Relaxed surfaces of CuGe12Si16P3 (P1)

Miller indices refer to the conventional cell with roughly a = 6.8 Å, b = 10.3 Å, c = 10.4 Å, alpha = 81.7°, beta = 83.8°, gamma = 70.9°. A slab's termination, or an adsorbate's site, needn't be the most stable one. Unless it was free, the lattice is the bulk crystal's, which may come from another functional.

A (110) slab (4 Cu, 48 Ge, 12 P and 64 Si atoms), relaxed in r2SCAN with the first 46 atoms held:
128
Lattice="10.2749 0 0 1.4947 20.4936 0 0 0 26.7099" pbc="T T F"
Si 8.017 7.597 11.117
Si 8.764 17.844 11.117
Ge 0.79 0.045 11.362
Ge 1.537 10.291 11.362
Ge 2.232 4.438 11.462
Ge 2.98 14.685 11.462
Si 6.523 1.155 11.846
Si 7.271 11.402 11.846
Si 5.856 7.133 11.882
Si 6.603 17.38 11.882
Si 10.286 3.832 12.178
Si 11.033 14.078 12.178
Si 1.493 8.116 12.371
Si 2.241 18.363 12.371
Si 5.861 4.912 12.587
Si 6.608 15.158 12.587
Ge 4.444 0.379 12.673
Ge 5.191 10.626 12.673
Si 10.304 1.616 13.017
Si 9.516 7.585 12.966
Si 11.051 11.862 13.017
Si 10.264 17.832 12.966
Si 3.704 4.418 13.355
Si 4.452 14.665 13.355
Cu 5.149 8.473 13.568
Cu 5.897 18.719 13.568
Ge 8.049 1.038 13.703
Ge 8.797 11.284 13.703
Ge 9.56 5.365 13.884
Ge 10.307 15.612 13.884
P 3.018 8 14.101
P 3.765 18.247 14.101
Ge 3.737 2.178 14.158
Ge 4.485 12.425 14.158
Ge 7.275 4.792 14.522
Ge 8.022 15.039 14.522
P 8.727 9.022 14.637
P 9.475 19.268 14.637
Ge 1.512 1.525 14.877
Ge 2.26 11.772 14.877
Si 2.944 5.908 15.021
Si 3.692 16.155 15.021
P 6.593 8.448 15.259
P 7.34 18.694 15.259
Si 7.339 2.564 15.442
Si 8.087 12.811 15.442
Ge 6.474 1.828 7.37
Ge 7.288 12.066 7.366
Ge 7.82 17.303 7.435
Ge 7.335 7.217 7.483
P 10.893 8.608 7.629
P 11.616 19.098 7.631
Ge 2.252 13.182 7.662
Cu 2.716 9.121 7.916
Si 3 15.451 7.875
Cu 3.476 19.402 7.914
Ge 0.895 3.889 8.341
Ge 5.554 15.921 8.251
Ge 9.098 2.353 8.4
P 6.671 9.618 8.403
Ge 9.966 12.551 8.372
P 7.386 19.847 8.384
Ge 5.603 5.841 8.624
Si 1.469 17.117 8.72
Si 0.634 6.672 8.837
Si 5.233 3.425 9.002
Si 5.996 13.595 9.031
P 4.533 9.375 9.072
P 5.277 19.584 9.092
Ge 10.342 10.232 9.344
Si 9.474 16.45 9.319
Ge 9.574 0.076 9.377
Si 8.684 6.229 9.393
Si 2.913 2.98 9.628
Si 3.73 13.182 9.653
Si 4.382 7.297 10.045
Si 5.148 17.481 10.066
Ge 9.546 14.163 10.25
Ge 8.81 20.055 10.25
Ge 8.75 3.981 10.3
Ge 8.088 9.794 10.267
Si 2.161 6.675 10.628
Si 2.905 16.955 10.635
Ge 3.051 0.739 10.663
Ge 3.805 10.981 10.697
Si 6.529 3.335 11.002
Si 7.327 13.602 10.985
Si 0.794 5.349 15.684
Ge 2.263 9.492 15.691
Si 1.515 15.533 15.75
Ge 2.932 19.715 15.739
Si 5.136 1.968 16.069
Si 5.925 12.151 16.107
Si 7.448 16.627 16.244
Si 6.724 6.392 16.259
Ge 0.733 3.132 16.507
Ge 10.334 8.93 16.505
Ge 10.968 19.176 16.639
Ge 1.441 13.258 16.669
Si 5.233 16.102 16.816
Si 4.486 5.806 16.871
Ge 6.16 9.891 17.191
Ge 6.844 20.306 17.163
Si 8.784 2.697 17.281
Si 9.425 12.632 17.393
Si 10.36 6.684 17.454
Si 10.982 16.811 17.557
Ge 4.401 3.524 17.792
Ge 3.605 9.469 17.793
Ge 5.483 13.869 17.756
Ge 4.326 19.799 17.82
Si 9.148 0.573 18.218
Si 8.109 6.584 18.153
Si 3.069 7.077 18.229
Si 8.703 16.406 18.191
Si 9.8 10.47 18.282
Si 7.958 14.256 18.275
Si 3.926 17.388 18.251
Si 2.065 3.418 18.513
Si 1.225 1.14 18.632
Si 2.027 11.365 18.581
Si 3.017 13.665 18.607
Si 6.445 2.895 18.894
Si 8.228 4.293 19.005
Ge 7.705 9.056 19.196
Si 2.315 16.06 19.197
Ge 6.809 0.456 19.298
Si 1.446 5.783 19.272

A (120) slab (3 Cu, 36 Ge, 9 P and 48 Si atoms), relaxed in r2SCAN with the first 37 atoms held:
96
Lattice="10.274 0 0 -0.018 13.9979 0 0 0 28.018" pbc="T T F"
P 0.642 13.323 11.336
Ge 10.172 5.362 11.671
Ge 4.966 12.252 11.746
Ge 6.45 2.617 11.888
Cu 1.449 9.69 11.966
Ge 0.644 1.509 12.331
Si 5.598 8.57 12.29
Si 2.071 5.917 12.522
Si 7.183 12.867 12.467
P 1.369 11.738 12.83
Si 6.452 4.788 12.873
Ge 7.83 9.106 12.919
Si 2.862 2.045 13.064
P 2.076 8.06 13.381
Si 7.213 0.996 13.47
Si 8.661 5.325 13.543
Si 3.452 12.415 13.62
Si 2.765 4.212 14.044
Si 7.911 11.24 13.973
Si 9.395 1.46 14.174
Si 4.168 8.544 14.167
Ge 8.643 7.488 14.537
Si 3.481 0.493 14.7
Ge 10.113 11.895 14.668
Ge 4.975 4.808 14.772
Ge 9.401 3.662 15.146
Ge 0.658 7.963 15.247
Si 4.147 10.708 15.158
Si 5.697 0.958 15.255
Ge 0.046 0.028 15.819
Si 4.948 6.995 15.756
P 1.389 4.166 15.937
Ge 6.414 11.248 15.86
Ge 5.713 3.095 16.347
Ge 0.628 10.203 16.272
Ge 7.18 7.458 16.489
Cu 2.197 0.534 16.567
Ge 9.498 13.935 7.037
Ge 4.765 12.033 7.19
Si 4.929 2.731 7.712
Cu 0.963 5.058 8
P 0.849 7.221 8.017
Ge 0.049 11.718 7.981
Si 5.56 0.299 8.252
Si 0.994 0.921 8.26
Si 5.382 8.102 8.351
Si 2.436 11.363 8.395
Ge 6.552 4.16 8.647
Si 6.18 10.395 8.641
P 1.37 3.086 8.801
Si 7.893 0.449 8.875
Si 2.879 7.595 9.099
Si 7.036 6.511 9.206
Si 8.559 10.656 9.368
Si 3.544 3.591 9.501
Si 2.139 13.394 9.56
Ge 7.967 2.62 9.883
Ge 9.506 7.017 9.861
Si 2.721 9.708 10.068
Ge 4.327 0.037 10.275
Si 3.492 5.808 10.55
Ge 8.588 12.827 10.526
Si 4.964 10.131 10.648
Ge 10.207 3.13 10.67
Ge 9.518 9.19 11.045
Si 4.224 2.174 11.228
Ge 5.719 6.387 11.271
Ge 1.353 6.345 16.912
Si 6.44 13.455 16.874
Si 7.943 3.686 17.044
Si 2.855 10.783 17.117
P 2.018 2.621 17.41
Si 7.105 9.616 17.456
Ge 8.68 0.006 17.721
Si 3.542 6.979 17.68
Si 4.084 3.257 18.15
Si 7.89 5.766 18.066
Si 9.287 10.058 18.058
P 2.821 12.824 18.157
Si 3.388 9.148 18.729
Si 8.651 2.282 18.782
Si 10.181 6.125 18.786
Si 5.04 13.347 18.787
Ge 0.592 3.44 19.191
Si 5.344 1.685 19.335
Si 4.05 5.319 19.265
Ge 9.04 12.113 19.305
Ge 5.795 9.393 19.545
Si 6.608 11.675 19.631
Ge 9.85 8.4 19.739
Si 6.416 5.5 19.924
Ge 1.425 11.925 20.242
P 1.74 9.527 20.297
Ge 6.981 2.999 20.471
Ge 1.734 5.16 20.582
Ge 7.239 7.745 21.028

A (1-21) slab (4 Cu, 48 Ge, 12 P and 64 Si atoms), relaxed in r2SCAN with the first 47 atoms held:
128
Lattice="11.6493 0 0 -4.555 18.0504 0 0 0 26.6321" pbc="T T F"
Si 6.966 16.542 11.229
Ge 8.96 6.231 11.265
Si -1.346 11.517 11.251
Si 1.14 3.878 11.363
Si 2.42 9.078 11.553
Si -0.073 16.879 11.553
Ge 5.708 4.243 11.746
Si 3.778 14.473 11.737
Si 7.025 9.423 11.926
P 9.663 1.794 12.047
Ge -3.337 14.764 12.101
P -0.644 7.099 12.163
Ge 2.496 2.1 12.326
Ge 0.609 12.364 12.335
Si 3.823 7.462 12.477
Ge 1.889 17.759 12.631
Ge 5.054 12.693 12.722
Si 10.865 0.035 12.878
Ge 7.775 4.859 12.881
Ge 9.009 10.378 12.931
Si 0.469 5.316 13.165
Ge -1.379 15.738 13.184
Si 1.914 10.584 13.268
Si 4.471 3.007 13.364
Si 5.755 8.265 13.531
Si 3.102 15.897 13.532
Si 7.022 13.621 13.748
Cu 9.031 3.102 13.761
P -1.309 8.53 13.831
Si 1.119 0.961 13.924
Ge 2.517 6.224 14.065
Ge 0.019 13.952 14.091
Ge 5.729 1.251 14.411
Si 7.071 6.537 14.398
Si 3.734 11.562 14.376
Si 5.002 16.949 14.51
Si -0.811 4.098 14.7
Si 8.344 11.9 14.7
Si 0.547 9.494 14.883
Ge -2.079 17.314 14.893
Si 3.793 4.444 15.073
Ge 5.081 9.785 15.248
P 1.877 14.865 15.194
P 7.774 2.119 15.31
Ge 9.027 7.385 15.482
Ge 6.359 15.171 15.472
Si 0.591 2.483 15.624
Ge -1.132 6.224 7.475
Ge -2.044 16.288 7.587
Si -0.992 12.046 7.717
P 9.325 0.981 7.816
Si 3.686 3.761 7.933
Cu 3.35 13.951 7.926
Si 0.13 17.38 7.944
Ge 1.022 10.686 7.989
Si 8.699 10.835 7.98
Si 2.062 16.006 7.977
Si 4.282 8.969 8.064
Si 5.734 4.861 8.235
Si 7.701 3.585 8.421
Ge 9.163 8.488 8.408
Si 5.597 13.919 8.351
Si 2.11 8.408 8.615
P 0.933 6.547 8.739
Si -1.285 14.228 8.764
Si 11.169 1.132 8.932
Ge 4.456 1.61 8.895
Ge 5.58 7.115 9.115
P 2.649 12.135 9.114
Ge 3.824 17.285 9.104
Si 7.172 12.315 9.24
Ge 9.594 4.757 9.355
Ge -0.871 10.039 9.522
Ge -3.302 17.533 9.479
Si 2.436 4.956 9.644
Ge 0.604 15.259 9.815
Si 3.819 10.287 10.014
Ge 6.411 2.519 10.092
Si 5.178 15.502 10.086
Si 7.63 7.921 10.195
Si 10.874 2.943 10.38
Si -2.67 13.269 10.397
Si 3.112 0.55 10.595
Cu 0.735 7.93 10.565
Si 4.29 5.928 10.769
P 1.948 13.478 10.773
Ge 5.809 11.213 10.924
Ge 7.838 0.769 10.97
Ge -1.404 12.846 15.737
Ge 1.938 7.741 15.891
Ge 5.706 5.46 15.982
Si 3.081 13.088 15.994
Ge 0.026 17.963 16.08
Si 8.97 0.385 16.299
Si -1.309 5.585 16.446
Ge 7.099 10.767 16.469
Si -3.393 16.124 16.536
Si -0.147 11.026 16.59
Si 2.548 3.177 16.671
P 7.033 3.675 16.823
Cu 1.292 16.14 16.986
Si 3.868 8.656 17.06
Si 4.887 14.071 17.108
Ge 10.848 1.482 17.393
Ge 8.438 8.81 17.366
Si 0.622 6.493 17.597
Si 1.761 11.978 17.621
Ge -2.243 14.282 17.572
Si 3.821 1.483 17.712
Si 5.281 6.796 17.906
Si 2.913 17.618 17.901
Si 8.686 4.808 17.984
Si -3.578 17.943 17.955
Ge 2.426 4.995 18.199
P -1.187 9.843 18.208
Ge 5.807 12.138 18.329
Si 0.699 8.687 18.395
Si 3.367 15.418 18.426
P -0.434 15.539 18.447
Ge 5.566 2.946 18.638
Si 1.37 14.226 18.575
Ge 8.217 12.326 18.686
Ge 2.786 10.022 18.905
Si 7.579 1.661 19.01
Ge 7.563 6.995 19.009
Ge 9.668 2.853 19.272
Ge -1.629 17.905 19.391
Ge 4.421 5.151 19.622

A (110) slab (2 Cu, 24 Ge, 6 P and 32 Si atoms), relaxed in r2SCAN with the first 24 atoms held:
64
Lattice="10.274 0 0 -0.7474 10.2476 0 0 0 26.3724" pbc="T T F"
Si 6.465 6.323 11.009
Si 2.114 7.443 11.117
Ge 10.172 0.784 11.362
Ge 5.685 1.904 11.462
Si 8.647 6.422 11.846
Si 2.734 5.322 11.882
Si 5.704 9.98 12.178
Si 2.071 0.899 12.371
Si 4.949 5.488 12.587
Ge 9.572 4.404 12.673
Si 2.017 8.94 12.966
Si 7.913 10.159 13.017
Si 5.598 3.373 13.355
Cu 1.449 4.519 13.568
Ge 8.654 7.953 13.703
Ge 4.228 9.144 13.884
P 2.076 2.428 14.101
Ge 7.83 3.569 14.158
Ge 4.966 6.907 14.522
P 0.642 8.048 14.637
Ge 8.643 1.397 14.877
Si 4.168 2.507 15.021
P 1.369 5.961 15.259
Si 7.183 7.134 15.442
Ge 7.985 6.379 7.386
Ge 2.707 6.516 7.473
Ge 7.23 1.259 7.706
P 0.637 10.189 7.66
Si 4.919 1.854 7.899
Cu 0.854 2.037 7.923
Ge 4.276 4.362 8.27
P 0.246 5.933 8.394
Ge 7.249 8.987 8.405
Si 3.351 0.215 8.73
P 0.634 3.839 9.098
Si 6.555 4.988 9.053
Si 3.436 8.247 9.324
Ge 9.469 9.52 9.392
Si 7.144 2.762 9.672
Si 2.729 3.856 10.073
Ge -0.085 7.327 10.262
Ge 5.693 8.476 10.264
Si 3.429 1.662 10.639
Ge 9.347 2.995 10.693
Si 4.948 0.383 15.749
Ge 0.658 1.53 15.71
Si 7.939 5.024 16.131
Si 3.42 6.246 16.243
Ge 0.611 9.593 16.558
Ge 7.214 0.483 16.683
Si 4.059 4.057 16.818
Ge -0.092 5.388 17.171
Si 7.085 8.438 17.386
Si 2.905 9.783 17.52
Ge 0.458 2.889 17.79
Ge 6.227 4.529 17.804
Si 2.874 2.631 18.227
Si 3.102 7.507 18.214
Si 5.427 6.898 18.266
Si 9.271 8.942 18.266
Si 6.629 2.045 18.614
Si 8.956 1.179 18.652
Si 4.327 1.143 19.198
Ge 0.547 6.982 19.17

A (121) slab (3 Cu, 36 Ge, 9 P and 48 Si atoms), relaxed in r2SCAN with the first 35 atoms held:
96
Lattice="11.6493 0 0 5.8174 12.7251 0 0 0 27.4422" pbc="T T F"
Ge 3.281 1.52 11.445
Si 10.949 3.75 11.534
Si 7.715 8.779 11.578
Si 15.42 11.106 11.753
Si 6.344 3.431 11.93
P 14.264 5.765 12.137
Ge 10.999 10.91 12.112
Ge 1.214 0.488 12.22
Si 9.678 5.506 12.444
Si 8.295 0.163 12.638
Ge 5.747 7.901 12.646
Ge 12.951 7.566 13.028
Cu 4.538 2.649 13.054
Si 9.037 9.973 13.141
Si 11.626 2.269 13.205
Si 7.747 4.582 13.393
Si 16.076 9.702 13.522
P 3.28 4.325 13.798
Si 12.213 12.074 13.822
Si 10.995 6.617 14.026
Ge 7.731 11.753 14.03
Ge 9.652 1.375 14.255
Ge 6.441 6.334 14.384
P 5.169 1.145 14.599
Si 14.255 8.75 14.652
Ge 12.884 3.563 14.789
Ge 9.702 8.446 14.905
Si 8.275 3.123 15.148
Ge 5.773 10.825 15.152
Si 4.393 5.578 15.415
Si 12.888 10.508 15.493
Ge 3.311 0.188 15.663
Ge 11.698 5.364 15.908
Si 7.717 7.593 15.998
Si 16.132 12.623 16.041
Si 11.534 4.335 7.204
Ge 9.723 9.214 7.398
Ge 3.02 6.504 7.453
P 5.065 1.823 7.676
Si 15.795 11.525 7.7
Si 2.991 0.867 7.947
Si 1.025 2.199 8.032
Si 7.52 8.227 7.965
Si 5.526 9.467 8.267
Ge 9.488 4.361 8.394
Ge 4.255 4.073 8.497
Si 12.486 6.092 8.566
Si 9.011 11.279 8.648
Cu 13.737 11.691 8.742
Si 10.998 0.658 8.846
Si 7.697 6 9.003
P 6.34 0.574 9.236
Si 3.802 8.119 9.246
Ge 10.957 7.932 9.309
Si 2.525 2.956 9.708
Ge 9.586 2.415 9.877
Ge 7.124 10.383 9.883
Si 5.845 4.907 10.123
P 14.241 9.953 10.126
Ge 10.291 12.389 10.35
Ge 12.855 4.723 10.528
Ge 9.109 7.021 10.69
Si 5.647 12.059 10.719
Si 7.547 1.685 10.917
Si 4.509 6.679 11.009
Ge 12.291 9.041 11.113
Si 6.42 2.154 16.203
Si 14.761 7.264 16.41
P 11.032 9.585 16.409
Ge 1.968 2.078 16.587
Ge 9.618 4.325 16.677
Si 5.157 3.943 17.019
Si 6.413 9.302 17.044
Ge 14.208 11.681 17.243
Ge 9.72 11.36 17.392
Si 11.645 1.123 17.635
Cu 13.076 6.268 17.639
Si 8.361 6.112 17.665
Si 7.135 0.895 18.053
Si 4.361 8.423 18.074
P 11.734 8.361 18.058
Si 3.36 3.107 18.285
Ge 10.191 2.878 18.614
Si 7.987 10.265 18.647
Ge 6.666 4.798 18.779
Ge 11.413 5.093 18.897
Si 4.709 6.197 18.887
Si 11.212 12.32 18.975
Ge 7.38 12.567 19.015
Ge 9.953 7.17 19.134
P 2.764 5.143 19.206
Ge 14.71 10.351 19.379
Si 3.519 1.01 19.479
Si 12.039 10.089 19.655
Ge 7.91 2.557 19.797
Ge 9.642 9.283 20.54

A (021) slab (3 Cu, 36 Ge, 9 P and 48 Si atoms), relaxed in r2SCAN with the first 39 atoms held:
96
Lattice="6.7186 0 0 1.1218 21.5814 0 0 0 28.1553" pbc="T T F"
Si 6.582 14.48 11.465
Ge 5.611 8.368 11.634
Ge 3.216 12.501 11.742
P 2.061 6.55 11.882
Ge 6.53 10.602 11.958
Si 5.553 4.765 12.169
Ge 3.267 8.592 12.23
Ge 2.079 2.806 12.478
Si 5.478 0.847 12.742
Cu 6.721 6.628 12.72
Si 3.316 4.846 12.852
Ge 3.187 20.504 13.008
Si 6.509 2.902 13.191
Ge 6.592 18.566 13.354
Si 3.257 0.97 13.505
Si 3.224 16.708 13.588
Si 6.639 14.774 13.797
Si 7.653 20.653 13.842
Si 3.238 12.834 14.13
P 4.338 18.682 14.171
Ge 6.561 10.895 14.368
Si 1.003 16.753 14.44
Ge 4.392 14.885 14.63
Ge 3.232 8.92 14.67
P 6.584 7.01 14.93
Ge 0.998 12.966 14.938
Si 3.215 5.235 15.219
Si 4.323 11.004 15.173
Si 6.586 3.33 15.492
Ge 0.919 9.024 15.512
Si 3.195 1.298 15.815
Si 4.451 7.188 15.796
Si 0.979 5.343 16.029
Ge 1.13 20.812 16.197
Ge 4.331 3.364 16.305
P 4.298 18.995 16.446
Ge 0.927 1.465 16.522
Si 1.072 17.21 16.732
Ge 5.504 21.036 16.794
P 1.27 15.941 7.295
Ge 5.056 18.518 7.26
Ge 2.928 17.501 7.894
Si 4.643 14.283 7.956
Cu 5.769 16.235 8.097
Ge 1.138 7.885 8.175
Ge 1.189 12.089 8.292
Si 2.291 14.239 8.339
Ge 4.282 6.125 8.421
Si 5.528 12.161 8.602
Si 4.538 10.029 8.704
Si 1.08 4.483 8.78
Si 2.205 10.012 8.896
Si 5.619 8.054 9.176
Ge 5.369 19.909 9.51
P 2.197 6.29 9.657
Si 4.516 2.578 9.783
Si 5.642 4.589 9.769
Si 1.086 0.519 9.921
Ge 2.141 2.656 9.959
Ge 2.143 18.145 10.134
Ge 5.459 0.449 10.295
P 5.443 16.135 10.378
Si 3.277 20.176 10.642
Si 2.114 14.376 10.717
Ge 6.506 18.214 10.897
Si 5.475 12.48 10.956
Si 2.078 10.446 11.221
Si 3.315 16.368 11.262
Ge 4.288 15.216 17.038
Si 0.999 13.277 17.269
Si 5.542 17.263 17.344
Ge 4.315 11.331 17.543
Cu 2.223 19.039 17.499
Si 1.967 15.317 17.689
Si 5.511 13.346 18.043
Si 4.468 7.643 18.128
Ge 0.911 9.671 18.077
Si 0.853 5.783 18.366
Si 2.152 7.708 18.489
Si 2.175 11.763 18.584
Si 4.422 3.97 18.689
P 5.374 9.635 18.809
Ge 0.997 1.748 19.026
Ge 2.095 3.902 19.081
Si 5.392 1.972 19.312
Ge 5.259 21.547 19.269
Si 2.908 17.709 19.529
Ge 5.482 5.971 19.618
Si 5.308 17.631 19.654
P 2.015 19.736 19.734
Si 6.526 19.634 19.772
Si 4.837 14.27 20.04
Si 1.772 15.634 19.986
Ge 2.024 0.119 20.646
Ge 2.71 13.386 20.714
Ge 6.265 15.931 21.132

A (12-2) slab (4 Cu, 48 Ge, 12 P and 64 Si atoms), relaxed in r2SCAN with the first 64 atoms held:
128
Lattice="13.9979 0 0 4.3304 14.9209 0 0 0 24.6472" pbc="T T F"
Ge 1.719 1.401 10.238
Ge 11.783 0.404 10.285
P 5.517 2.399 10.334
Cu 9.15 3.419 10.335
Si 2.799 5.201 10.334
Si 3.889 8.782 10.311
Ge 7.598 9.731 10.336
Ge 4.902 12.446 10.319
Si 8.684 13.481 10.3
Si 12.55 14.444 10.347
Si 12.923 4.247 10.392
Si 6.427 6.019 10.399
Si 10.3 6.916 10.392
Ge 14.037 7.92 10.373
Ge 11.389 10.717 10.363
Si 15.138 11.662 10.358
Ge 6.018 0.13 11.106
Ge 9.652 1.264 11.072
Ge 13.476 2.012 11.062
Ge 3.332 3.003 11.125
P 7.102 3.891 11.062
P 10.781 4.783 11.063
Si 9.218 11.328 11.135
Si 13.011 12.292 11.139
Si 16.766 13.161 11.096
Ge 6.521 14.082 11.092
Si 14.629 5.731 11.163
Si 4.352 6.696 11.241
Si 8.135 7.512 11.183
Si 11.849 8.508 11.162
Ge 15.75 9.471 11.159
Si 5.435 10.301 11.2
Ge 10.876 4.818 13.406
Si 5.967 0.157 13.526
Ge 9.73 0.942 13.487
Si 13.511 1.976 13.468
Si 3.379 2.939 13.515
Ge 6.943 3.82 13.453
P 14.674 5.815 13.502
Cu 4.31 6.836 13.503
Si 11.956 8.617 13.502
Ge 9.197 11.337 13.541
Si 13.047 12.199 13.479
Ge 16.756 13.147 13.504
Ge 6.549 14.134 13.531
Si 8.083 7.664 13.56
Si 15.585 9.435 13.567
Si 5.459 10.332 13.56
Ge 4.812 4.681 14.24
Ge 8.636 5.429 14.231
P 2.262 7.308 14.23
P 5.94 8.2 14.231
Si 3.841 0.788 14.307
Si 7.595 1.657 14.264
Ge 11.348 2.578 14.26
Ge 1.178 3.546 14.274
Ge 12.489 6.42 14.293
Si 9.789 9.147 14.331
Si 7.009 11.925 14.331
Ge 10.91 12.888 14.327
Si 4.378 14.745 14.304
Si 13.509 10.112 14.409
Si 3.295 10.929 14.351
Si 14.593 13.718 14.368
Ge 10.994 12.887 6.649
Ge 4.958 4.403 6.825
Ge 2.259 7.229 6.762
Ge 9.915 8.939 6.765
Si 3.943 0.878 7.042
Si 11.55 2.478 6.966
Ge 12.536 6.238 7.005
P 14.787 13.935 7.05
Cu 0.097 0.056 7.628
Ge 7.25 11.894 7.628
Si 6.1 8.219 7.691
Si 13.565 10.018 7.691
Si 3.481 10.953 7.68
Si 7.737 1.727 7.761
Ge 11.319 10.707 7.84
Ge 4.998 12.724 7.769
P 1.848 1.414 7.866
Si 9.493 3.147 7.861
Si 1.283 3.583 7.861
Si 2.922 5.187 7.921
Si 8.842 5.311 7.859
Si 14.197 7.78 7.927
Si 3.827 8.679 7.91
Si 7.895 9.638 7.869
Ge 15.235 11.739 7.928
Ge 8.917 13.625 7.867
Ge 12.594 14.327 7.929
P 11.93 0.434 7.956
Si 5.48 2.374 8.033
Si 13 4.06 8.034
Ge 6.541 5.911 7.975
Si 10.472 6.94 8.041
Ge 2.246 7.307 16.637
Ge 5.969 8.432 16.626
P 9.769 9.243 16.602
Si 3.656 0.851 16.682
Ge 7.683 1.756 16.696
Si 1.21 3.619 16.694
Si 8.78 5.384 16.672
Si 12.303 6.455 16.722
Cu 13.379 10.419 16.707
Si 17.137 10.995 16.721
Si 7.041 11.85 16.718
Si 14.62 13.666 16.746
Ge 11.188 2.713 16.817
Ge 13.965 8.177 16.823
Si 10.747 12.717 16.76
Ge 4.448 14.878 16.752
Si 12.988 4.249 16.905
Ge 4.645 4.548 16.873
Ge 6.52 6.059 16.921
Si 5.396 2.334 17.003
Si 4.832 12.552 16.96
Si 8.588 13.549 16.977
Si 11.84 0.455 17.095
Si 12.405 14.327 17.096
P 11.261 10.648 17.471
P 15.115 11.634 17.502
Si 2.525 5.221 17.813
Ge 10.196 7.121 17.775
Ge 3.787 8.881 17.771
Ge 7.735 9.753 17.823
Ge 1.658 1.532 17.909
Si 9.123 3.35 17.876

A (12-2) slab (4 Cu, 48 Ge, 12 P and 64 Si atoms), relaxed in r2SCAN with the first 64 atoms held:
128
Lattice="13.9979 0 0 4.3304 14.9209 0 0 0 24.6472" pbc="T T F"
Ge 1.719 1.401 10.238
Ge 11.783 0.404 10.285
P 5.517 2.399 10.334
Cu 9.15 3.419 10.335
Si 2.799 5.201 10.334
Si 3.889 8.782 10.311
Ge 7.598 9.731 10.336
Ge 4.902 12.446 10.319
Si 8.684 13.481 10.3
Si 12.55 14.444 10.347
Si 12.923 4.247 10.392
Si 6.427 6.019 10.399
Si 10.3 6.916 10.392
Ge 14.037 7.92 10.373
Ge 11.389 10.717 10.363
Si 15.138 11.662 10.358
Ge 6.018 0.13 11.106
Ge 9.652 1.264 11.072
Ge 13.476 2.012 11.062
Ge 3.332 3.003 11.125
P 7.102 3.891 11.062
P 10.781 4.783 11.063
Si 9.218 11.328 11.135
Si 13.011 12.292 11.139
Si 16.766 13.161 11.096
Ge 6.521 14.082 11.092
Si 14.629 5.731 11.163
Si 4.352 6.696 11.241
Si 8.135 7.512 11.183
Si 11.849 8.508 11.162
Ge 15.75 9.471 11.159
Si 5.435 10.301 11.2
Ge 10.876 4.818 13.406
Si 5.967 0.157 13.526
Ge 9.73 0.942 13.487
Si 13.511 1.976 13.468
Si 3.379 2.939 13.515
Ge 6.943 3.82 13.453
P 14.674 5.815 13.502
Cu 4.31 6.836 13.503
Si 11.956 8.617 13.502
Ge 9.197 11.337 13.541
Si 13.047 12.199 13.479
Ge 16.756 13.147 13.504
Ge 6.549 14.134 13.531
Si 8.083 7.664 13.56
Si 15.585 9.435 13.567
Si 5.459 10.332 13.56
Ge 4.812 4.681 14.24
Ge 8.636 5.429 14.231
P 2.262 7.308 14.23
P 5.94 8.2 14.231
Si 3.841 0.788 14.307
Si 7.595 1.657 14.264
Ge 11.348 2.578 14.26
Ge 1.178 3.546 14.274
Ge 12.489 6.42 14.293
Si 9.789 9.147 14.331
Si 7.009 11.925 14.331
Ge 10.91 12.888 14.327
Si 4.378 14.745 14.304
Si 13.509 10.112 14.409
Si 3.295 10.929 14.351
Si 14.593 13.718 14.368
Ge 10.974 12.889 6.638
Ge 2.298 7.217 6.715
Ge 9.887 8.974 6.715
Ge 4.957 4.396 6.815
Si 11.507 2.432 6.894
Si 3.937 0.869 7.026
P 14.78 13.928 7.047
Cu 0.093 0.047 7.625
Ge 12.56 6.245 7.635
Si 6.088 8.206 7.641
Si 13.539 10.063 7.627
Si 3.472 10.951 7.645
Ge 7.244 11.892 7.62
Si 7.719 1.707 7.739
Si 1.316 3.564 7.807
Si 8.807 5.256 7.83
Ge 11.293 10.715 7.839
Ge 4.994 12.716 7.772
P 1.848 1.398 7.869
Si 9.487 3.11 7.887
Si 2.927 5.189 7.922
Si 14.298 7.864 7.93
Si 3.828 8.684 7.909
Si 7.87 9.632 7.87
Ge 15.233 11.74 7.929
Ge 8.907 13.624 7.871
Ge 12.584 14.314 7.927
P 11.928 0.422 7.952
Si 5.468 2.367 8.03
Si 13.013 3.928 8.017
Ge 6.526 5.906 7.979
Si 10.342 6.981 8.043
Ge 2.243 7.296 16.637
Ge 5.973 8.426 16.626
P 9.779 9.237 16.602
Si 3.657 0.833 16.681
Ge 7.683 1.748 16.696
Si 1.209 3.608 16.696
Si 8.787 5.38 16.671
Si 12.312 6.448 16.717
Cu 13.391 10.415 16.71
Si 17.136 10.988 16.713
Si 7.048 11.843 16.721
Si 14.626 13.656 16.743
Ge 4.453 14.866 16.749
Ge 11.189 2.706 16.807
Si 10.749 12.712 16.761
Si 12.988 4.241 16.899
Ge 4.652 4.537 16.866
Ge 6.523 6.051 16.915
Ge 13.968 8.178 16.855
Si 5.394 2.318 17
Si 4.842 12.538 16.954
Si 8.592 13.537 17.001
Si 11.842 0.448 17.08
Si 12.41 14.317 17.093
P 11.27 10.645 17.465
P 15.124 11.634 17.52
Si 2.533 5.21 17.802
Ge 10.206 7.113 17.772
Ge 3.788 8.873 17.759
Ge 7.743 9.747 17.819
Ge 1.66 1.521 17.905
Si 9.125 3.343 17.869
